Relaxed structures from a DFT study of these cases:
- W on Ir's site in IrAl (Pm-3m)
- W on Al's site in IrAl (Pm-3m)

They can include metastable forms and reference structures, such as a clean host or a free molecule. Learned potentials proposed many of the starting structures, and made any amorphous part.

A periodic cell (Al108Ir107W), relaxed in r2SCAN:
216
Lattice="8.9818 8.9818 8.9818 -8.9818 8.9818 -8.9818 -8.9818 -8.9818 8.9818" pbc="T T T"
Al -7.499 7.499 -7.499
Ir -8.982 5.975 -5.975
Ir -5.991 5.991 -5.991
Ir -5.975 8.982 -5.975
Al -10.479 4.492 -4.492
Al -7.485 4.492 -4.492
Al -4.491 4.491 -4.491
Al -7.49 7.49 -4.49
Al -4.492 7.485 -4.492
Al -4.492 10.479 -4.492
Ir -11.976 2.994 -2.994
Ir -8.982 2.994 -2.994
Ir -5.988 2.994 -2.994
Ir -2.99 2.99 -2.99
Ir -8.982 5.985 -2.987
Ir -5.988 5.988 -2.994
Ir -2.994 5.988 -2.994
Ir -5.985 8.982 -2.987
Ir -2.994 8.982 -2.994
Ir -2.994 11.976 -2.994
Al -13.472 1.492 -1.492
Al -10.476 1.497 -1.497
Al -7.487 1.497 -1.497
Al -4.492 1.492 -1.492
Al -1.483 1.483 -1.483
Al -10.479 4.491 -1.497
Al -7.484 4.491 -1.497
Al -4.489 4.489 -1.497
Al -1.492 4.492 -1.492
Al -7.485 7.485 -1.495
Al -4.491 7.484 -1.497
Al -1.497 7.487 -1.497
Al -4.491 10.479 -1.497
Al -1.497 10.476 -1.497
Al -1.492 13.472 -1.492
Ir -14.909 0 0
Ir -11.948 0 0
Ir -8.982 0 0
Ir -6.015 0 0
Ir -3.054 0 0
W 0 0 0
Ir -11.969 2.996 0
Ir -8.982 2.996 0
Ir -5.995 2.996 0
Ir -3.007 3.007 0
Ir 0 3.054 0
Ir -8.982 5.986 0
Ir -5.988 5.988 0
Ir -2.996 5.995 0
Ir 0 6.015 0
Ir -5.986 8.982 0
Ir -2.996 8.982 0
Ir 0 8.982 0
Ir 0 11.948 0
Ir -2.996 11.969 0
Ir 0 14.909 0
Al -13.472 -1.492 1.492
Al -10.476 -1.497 1.497
Al -7.487 -1.497 1.497
Al -4.492 -1.492 1.492
Al -1.483 -1.483 1.483
Al -13.472 1.492 1.492
Al -10.476 1.497 1.497
Al -7.487 1.497 1.497
Al -4.492 1.492 1.492
Al -1.483 1.483 1.483
Al 1.483 1.483 1.483
Al -10.479 4.491 1.497
Al -7.484 4.491 1.497
Al -4.489 4.489 1.497
Al -1.492 4.492 1.492
Al 1.492 4.492 1.492
Al -7.485 7.485 1.495
Al -4.491 7.484 1.497
Al -1.497 7.487 1.497
Al 1.497 7.487 1.497
Al -4.491 10.479 1.497
Al -1.497 10.476 1.497
Al 1.497 10.476 1.497
Al -1.492 13.472 1.492
Al 1.492 13.472 1.492
Ir -11.976 -2.994 2.994
Ir -8.982 -2.994 2.994
Ir -5.988 -2.994 2.994
Ir -2.99 -2.99 2.99
Ir -11.969 0 2.996
Ir -8.982 0 2.996
Ir -5.995 0 2.996
Ir -3.007 0 3.007
Ir -11.976 2.994 2.994
Ir -8.982 2.994 2.994
Ir -5.988 2.994 2.994
Ir -2.99 2.99 2.99
Ir 0 3.007 3.007
Ir 2.99 2.99 2.99
Ir -8.982 5.985 2.987
Ir -5.988 5.988 2.994
Ir -2.994 5.988 2.994
Ir 0 5.995 2.996
Ir 2.994 5.988 2.994
Ir -5.985 8.982 2.987
Ir -2.994 8.982 2.994
Ir 0 8.982 2.996
Ir 2.994 8.982 2.994
Ir -2.994 11.976 2.994
Ir 0 11.969 2.996
Ir 2.994 11.976 2.994
Ir 0 0 3.054
Al -10.479 -4.492 4.492
Al -7.485 -4.492 4.492
Al -4.491 -4.491 4.491
Al -10.479 -1.497 4.491
Al -7.484 -1.497 4.491
Al -4.489 -1.497 4.489
Al -1.492 -1.492 4.492
Al -10.479 1.497 4.491
Al -7.484 1.497 4.491
Al -4.489 1.497 4.489
Al -1.492 1.492 4.492
Al 1.492 1.492 4.492
Al -10.479 4.492 4.492
Al -7.485 4.492 4.492
Al -4.491 4.491 4.491
Al -1.497 4.489 4.489
Al 1.497 4.489 4.489
Al 4.491 4.491 4.491
Al -7.49 7.49 4.49
Al -4.492 7.485 4.492
Al -1.497 7.484 4.491
Al 1.497 7.484 4.491
Al 4.492 7.485 4.492
Al -4.492 10.479 4.492
Al -1.497 10.479 4.491
Al 1.497 10.479 4.491
Al 4.492 10.479 4.492
Ir -8.982 -5.975 5.975
Ir -5.991 -5.991 5.991
Ir -8.982 -2.987 5.985
Ir -5.988 -2.994 5.988
Ir -2.994 -2.994 5.988
Ir -8.982 0 5.986
Ir -5.988 0 5.988
Ir -2.996 0 5.995
Ir 0 0 6.015
Ir -8.982 2.987 5.985
Ir -5.988 2.994 5.988
Ir -2.994 2.994 5.988
Ir 0 2.996 5.995
Ir 2.994 2.994 5.988
Ir -8.982 5.975 5.975
Ir -5.991 5.991 5.991
Ir -2.994 5.988 5.988
Ir 0 5.988 5.988
Ir 2.994 5.988 5.988
Ir 5.991 5.991 5.991
Ir -5.975 8.982 5.975
Ir -2.987 8.982 5.985
Ir 0 8.982 5.986
Ir 2.987 8.982 5.985
Ir 5.975 8.982 5.975
Al -7.499 -7.499 7.499
Al -7.49 -4.49 7.49
Al -4.492 -4.492 7.485
Al -7.485 -1.495 7.485
Al -4.491 -1.497 7.484
Al -1.497 -1.497 7.487
Al -7.485 1.495 7.485
Al -4.491 1.497 7.484
Al -1.497 1.497 7.487
Al 1.497 1.497 7.487
Al -7.49 4.49 7.49
Al -4.492 4.492 7.485
Al -1.497 4.491 7.484
Al 1.497 4.491 7.484
Al 4.492 4.492 7.485
Al -7.499 7.499 7.499
Al -4.49 7.49 7.49
Al -1.495 7.485 7.485
Al 1.495 7.485 7.485
Al 4.49 7.49 7.49
Al 7.499 7.499 7.499
Ir -5.975 -5.975 8.982
Ir -5.985 -2.987 8.982
Ir -2.994 -2.994 8.982
Ir -5.986 0 8.982
Ir -2.996 0 8.982
Ir 0 0 8.982
Ir -5.985 2.987 8.982
Ir -2.994 2.994 8.982
Ir 0 2.996 8.982
Ir 2.994 2.994 8.982
Ir -5.975 5.975 8.982
Ir -2.987 5.985 8.982
Ir 0 5.986 8.982
Ir 2.987 5.985 8.982
Ir 5.975 5.975 8.982
Al -4.492 -4.492 10.479
Al -4.491 -1.497 10.479
Al -1.497 -1.497 10.476
Al -4.491 1.497 10.479
Al -1.497 1.497 10.476
Al 1.497 1.497 10.476
Al -4.492 4.492 10.479
Al -1.497 4.491 10.479
Al 1.497 4.491 10.479
Al 4.492 4.492 10.479
Ir 0 0 11.948
Ir -2.994 -2.994 11.976
Ir -2.996 0 11.969
Ir -2.994 2.994 11.976
Ir 0 2.996 11.969
Ir 2.994 2.994 11.976
Al -1.492 -1.492 13.472
Al -1.492 1.492 13.472
Al 1.492 1.492 13.472
Ir 0 0 14.909

A periodic cell (Al107Ir108W), relaxed in r2SCAN:
216
Lattice="8.9818 8.9818 8.9818 -8.9818 8.9818 -8.9818 -8.9818 -8.9818 8.9818" pbc="T T T"
Ir -8.986 5.984 -5.983
Ir -5.983 5.984 -5.983
Ir -5.977 8.97 -5.977
Al -7.485 4.488 -4.49
Al -7.485 7.471 -4.477
Al -4.478 7.472 -4.478
Al -4.477 10.479 -4.477
Ir -8.981 2.993 -2.994
Ir -5.989 2.993 -2.994
Ir -8.982 5.983 -2.989
Ir -5.988 5.983 -2.989
Ir -2.994 5.988 -2.994
Ir -5.983 8.977 -2.99
Ir -2.989 8.982 -2.989
Ir -2.989 11.976 -2.989
Al -10.476 1.497 -1.498
Al -7.485 1.497 -1.496
Al -4.493 1.497 -1.498
Al -10.476 4.491 -1.497
Al -7.485 4.489 -1.495
Al -4.494 4.491 -1.497
Al -1.509 4.503 -1.509
Al -7.485 7.484 -1.494
Al -4.491 7.485 -1.494
Al -1.497 7.488 -1.497
Al -4.49 10.479 -1.494
Al -1.495 10.479 -1.495
Al -1.497 13.47 -1.497
Ir -8.981 0 0
Ir -5.989 0 0
Ir -11.972 2.998 -0.004
Ir -8.981 2.993 0
Ir -5.989 2.993 0
Ir -2.998 2.998 -0.004
Ir -0.011 3.005 -0.011
Ir -8.981 5.988 0.001
Ir -5.989 5.988 0.001
Ir -2.999 5.992 0
Ir -0.004 5.992 -0.004
Ir -5.988 8.982 0.001
Ir -2.994 8.983 0.001
Ir 0 8.983 0
Ir -2.994 11.975 0.001
Ir 0 11.975 0
Ir -0.004 14.966 -0.004
Al -10.476 -1.498 1.497
Al -7.485 -1.496 1.497
Al -4.493 -1.498 1.497
Al -13.439 1.497 1.497
Al -10.477 1.497 1.497
Al -7.485 1.497 1.497
Al -4.493 1.497 1.497
Al -1.531 1.497 1.497
W 1.497 1.497 1.497
Al -10.476 4.492 1.497
Al -7.485 4.49 1.497
Al -4.493 4.492 1.497
Al -1.51 4.504 1.497
Al 1.497 4.525 1.497
Al -7.485 7.485 1.497
Al -4.493 7.487 1.497
Al -1.498 7.487 1.497
Al 1.497 7.487 1.497
Al -4.491 10.479 1.497
Al -1.496 10.479 1.497
Al 1.497 10.479 1.497
Al -1.498 13.47 1.497
Al 1.497 13.47 1.497
Al 1.497 16.433 1.497
Ir -8.981 -2.994 2.993
Ir -5.989 -2.994 2.993
Ir -11.972 -0.004 2.998
Ir -8.981 0 2.993
Ir -5.989 0 2.993
Ir -2.998 -0.004 2.998
Ir -0.011 -0.011 3.005
Ir -11.972 2.998 2.998
Ir -8.981 2.993 2.993
Ir -5.989 2.993 2.993
Ir -2.998 2.998 2.998
Ir -0.011 3.005 3.005
Ir 3.005 3.005 3.005
Ir -8.981 5.988 2.993
Ir -5.989 5.988 2.993
Ir -2.999 5.992 2.994
Ir -0.004 5.992 2.998
Ir 2.998 5.992 2.998
Ir -5.988 8.982 2.993
Ir -2.994 8.983 2.993
Ir 0 8.983 2.993
Ir 2.993 8.983 2.993
Ir -2.994 11.975 2.993
Ir 0 11.975 2.993
Ir 2.993 11.975 2.993
Al -7.485 -4.49 4.488
Al -10.476 -1.497 4.491
Al -7.485 -1.495 4.489
Al -4.494 -1.497 4.491
Al -1.509 -1.509 4.503
Al -10.476 1.497 4.492
Al -7.485 1.497 4.49
Al -4.493 1.497 4.492
Al -1.51 1.497 4.504
Al 1.497 1.497 4.525
Al -10.476 4.491 4.491
Al -7.485 4.489 4.489
Al -4.494 4.491 4.491
Al -1.509 4.503 4.503
Al 1.497 4.504 4.504
Al 4.503 4.503 4.503
Al -7.485 7.484 4.488
Al -4.491 7.485 4.488
Al -1.497 7.488 4.491
Al 1.497 7.487 4.492
Al 4.491 7.488 4.491
Al -4.49 10.479 4.488
Al -1.495 10.479 4.489
Al 1.497 10.479 4.49
Al 4.489 10.479 4.489
Al -1.497 13.47 4.491
Al 4.491 13.47 4.491
Ir -8.986 -5.983 5.984
Ir -5.983 -5.983 5.984
Ir -8.982 -2.989 5.983
Ir -5.988 -2.989 5.983
Ir -2.994 -2.994 5.988
Ir -8.981 0.001 5.988
Ir -5.989 0.001 5.988
Ir -2.999 0 5.992
Ir -0.004 -0.004 5.992
Ir -8.981 2.993 5.988
Ir -5.989 2.993 5.988
Ir -2.999 2.994 5.992
Ir -0.004 2.998 5.992
Ir 2.998 2.998 5.992
Ir -8.982 5.983 5.983
Ir -5.988 5.983 5.983
Ir -2.994 5.988 5.988
Ir 0 5.992 5.992
Ir 2.994 5.992 5.992
Ir 5.988 5.988 5.988
Ir -5.983 8.977 5.984
Ir -2.989 8.982 5.983
Ir 0.001 8.983 5.988
Ir 2.993 8.983 5.988
Ir 5.983 8.982 5.983
Ir -2.989 11.976 5.983
Ir 5.983 11.976 5.983
Al -7.485 -4.477 7.471
Al -4.478 -4.478 7.472
Al -7.485 -1.494 7.484
Al -4.491 -1.494 7.485
Al -1.497 -1.497 7.488
Al -7.485 1.497 7.485
Al -4.493 1.497 7.487
Al -1.498 1.497 7.487
Al 1.497 1.497 7.487
Al -7.485 4.488 7.484
Al -4.491 4.488 7.485
Al -1.497 4.491 7.488
Al 1.497 4.492 7.487
Al 4.491 4.491 7.488
Al -7.485 7.471 7.471
Al -4.478 7.472 7.472
Al -1.494 7.485 7.485
Al 1.497 7.487 7.487
Al 4.488 7.485 7.485
Al 7.472 7.472 7.472
Al -4.477 10.479 7.471
Al 7.471 10.479 7.471
Ir -5.977 -5.977 8.97
Ir -5.983 -2.99 8.977
Ir -2.989 -2.989 8.982
Ir -5.988 0.001 8.982
Ir -2.994 0.001 8.983
Ir 0 0 8.983
Ir -5.988 2.993 8.982
Ir -2.994 2.993 8.983
Ir 0 2.993 8.983
Ir 2.993 2.993 8.983
Ir -5.983 5.984 8.977
Ir -2.989 5.983 8.982
Ir 0.001 5.988 8.983
Ir 2.993 5.988 8.983
Ir 5.983 5.983 8.982
Ir -5.977 8.97 8.97
Ir -2.99 8.977 8.977
Ir 5.984 8.977 8.977
Ir 8.97 8.97 8.97
Al -4.477 -4.477 10.479
Al -4.49 -1.494 10.479
Al -1.495 -1.495 10.479
Al -4.491 1.497 10.479
Al -1.496 1.497 10.479
Al 1.497 1.497 10.479
Al -4.49 4.488 10.479
Al -1.495 4.489 10.479
Al 1.497 4.49 10.479
Al 4.489 4.489 10.479
Al -4.477 7.471 10.479
Al 7.471 7.471 10.479
Ir -2.989 -2.989 11.976
Ir -2.994 0.001 11.975
Ir 0 0 11.975
Ir -2.994 2.993 11.975
Ir 0 2.993 11.975
Ir 2.993 2.993 11.975
Ir -2.989 5.983 11.976
Ir 5.983 5.983 11.976
Al -1.497 -1.497 13.47
Al -1.498 1.497 13.47
Al 1.497 1.497 13.47
Al -1.497 4.491 13.47
Al 4.491 4.491 13.47
Ir -0.004 -0.004 14.966
Al 1.497 1.497 16.433
